Relaxed surfaces of Ti2SnC (P63/mmc)

Miller indices refer to the conventional cell with roughly a = 3.1 Å, c = 13.6 Å. A slab's termination, or an adsorbate's site, needn't be the most stable one. Unless it was free, the lattice is the bulk crystal's, which may come from another functional.

A (0001) slab (2 C, 2 Sn and 4 Ti atoms), relaxed in PBEsol with the first 3 atoms held:
8
Lattice="3.1376 0 0 -1.5688 2.7173 0 0 0 26.0398" pbc="T T F"
C 0 0 10.761
Ti 0 1.812 11.867
Sn 1.569 0.906 14.173
Sn 0 1.812 7.177
Ti 1.569 0.906 9.664
Ti 0 1.812 16.488
C 0 0 17.619
Ti 1.569 0.906 18.67

A (10-10) slab (8 C, 8 Sn and 16 Ti atoms), relaxed in PBEsol:
32
Lattice="3.1376 0 0 0 13.6456 0 0 0 26.4748" pbc="T T F"
Sn 1.569 10.234 7.272
Ti 0 8.029 8.457
Ti 0 12.439 8.457
C 1.569 6.879 9.168
C 1.569 13.589 9.168
Ti 0 1.025 10.099
Ti 0 5.798 10.099
Sn 0 10.234 10.139
Sn 1.569 3.411 10.632
Ti 1.569 7.967 11.054
Ti 1.569 12.501 11.054
C 0 6.844 11.904
C 0 13.624 11.904
Ti 1.569 1.102 12.757
Ti 1.569 5.721 12.757
Sn 1.569 10.234 12.943
Sn 0 3.411 13.532
Ti 0 7.925 13.718
Ti 0 12.544 13.718
C 1.569 0.021 14.571
C 1.569 6.801 14.571
Ti 0 1.145 15.421
Ti 0 5.678 15.421
Sn 0 10.234 15.843
Sn 1.569 3.411 16.336
Ti 1.569 7.848 16.376
Ti 1.569 12.621 16.376
C 0 0.057 17.307
C 0 6.766 17.307
Ti 1.569 1.206 18.018
Ti 1.569 5.616 18.018
Sn 0 3.411 19.203

A (10-11) slab (8 C, 8 Sn and 16 Ti atoms), relaxed in PBEsol with the first 13 atoms held:
32
Lattice="3.1376 0 0 1.5688 13.9136 0 0 0 26.2419" pbc="T T F"
C 3.138 12.322 11.119
Sn 1.569 8.799 11.341
Ti 3.138 6.361 11.779
Ti 1.569 13.229 12.223
C 1.569 5.099 12.452
Ti 3.138 10.884 12.68
Ti 3.138 3.838 13.124
Sn 1.569 1.4 13.562
C 1.569 11.791 13.784
Sn 3.138 8.268 14.006
Ti 1.569 5.83 14.444
Ti 3.138 12.698 14.888
C 3.138 4.569 15.117
Ti 3.138 11.86 7.616
Sn 3.138 9.214 8.351
C 1.569 12.844 8.448
Ti 1.569 6.888 9.292
Ti 3.138 13.713 9.593
C 3.138 5.621 9.748
Ti 1.569 11.368 10.053
Ti 1.569 4.395 10.482
Sn 3.138 1.978 10.648
Ti 1.569 10.37 15.396
Ti 1.569 3.314 15.749
Sn 3.138 0.868 16.247
C 3.138 11.277 16.501
Sn 1.569 7.781 16.832
Ti 3.138 5.291 17.061
Ti 1.569 12.26 17.429
C 1.569 4.053 17.798
Ti 3.138 2.78 18.266
Sn 1.569 0.34 19.013

A (10-12) slab (10 C, 10 Sn and 20 Ti atoms), relaxed in PBEsol:
40
Lattice="3.1376 0 0 0 14.688 0 0 0 27.2987" pbc="T T F"
Ti 0 10.814 7.564
Sn 0 8.081 7.83
Ti 1.569 5.621 8.385
C 0 4.299 8.621
C 1.569 11.613 8.557
Sn 0 0.475 8.79
Ti 1.569 2.959 9.132
Ti 0 12.313 9.811
Ti 1.569 9.899 9.886
Sn 1.569 7.191 10.674
Ti 0 4.684 10.767
C 0 10.63 11.115
C 1.569 3.331 11.181
Sn 1.569 14.214 11.378
Ti 0 1.977 11.573
Ti 1.569 11.346 12.343
Ti 0 8.958 12.416
Ti 1.569 3.685 13.257
Sn 0 6.156 13.28
C 0 2.317 13.649
C 1.569 9.661 13.649
Ti 1.569 0.949 14.042
Sn 0 13.166 14.019
Ti 0 10.364 14.882
Ti 1.569 7.977 14.956
Ti 0 2.657 15.726
Sn 1.569 5.108 15.921
C 1.569 1.304 16.118
C 0 8.693 16.184
Ti 0 14.638 16.531
Sn 1.569 12.132 16.625
Ti 1.569 9.424 17.413
Ti 0 7.009 17.487
Ti 1.569 1.676 18.167
Sn 0 4.159 18.509
C 0 0.335 18.678
C 1.569 7.709 18.741
Ti 1.569 13.701 18.914
Sn 0 11.242 19.468
Ti 0 8.508 19.735

A (0001) slab (8 C, 8 Sn and 16 Ti atoms), relaxed in PBEsol:
32
Lattice="3.1376 0 0 0 10.869 0 0 0 28.3456" pbc="T T F"
Sn 0 7.247 7.318
Sn 1.569 10.086 7.252
Ti 1.569 0.837 9.673
Ti 0 3.652 9.655
Ti 1.569 6.364 9.667
Ti 0 9.046 9.686
C 1.569 2.717 10.67
C 0 5.424 10.745
C 1.569 8.133 10.781
C 0 10.858 10.773
Ti 0 1.819 11.831
Ti 1.569 4.52 11.846
Ti 0 7.225 11.882
Ti 1.569 9.947 11.879
Sn 1.569 0.898 14.158
Sn 0 3.613 14.154
Sn 1.569 6.333 14.188
Sn 0 9.048 14.192
Ti 0 1.791 16.464
Ti 1.569 4.512 16.467
Ti 0 7.253 16.515
Ti 1.569 9.954 16.499
C 1.569 2.698 17.565
C 0 5.424 17.573
C 0 10.858 17.6
C 1.569 8.152 17.676
Ti 1.569 0.929 18.678
Ti 0 3.611 18.66
Ti 1.569 6.272 18.673
Ti 0 9.086 18.69
Sn 0 1.813 21.028
Sn 1.569 4.652 21.094
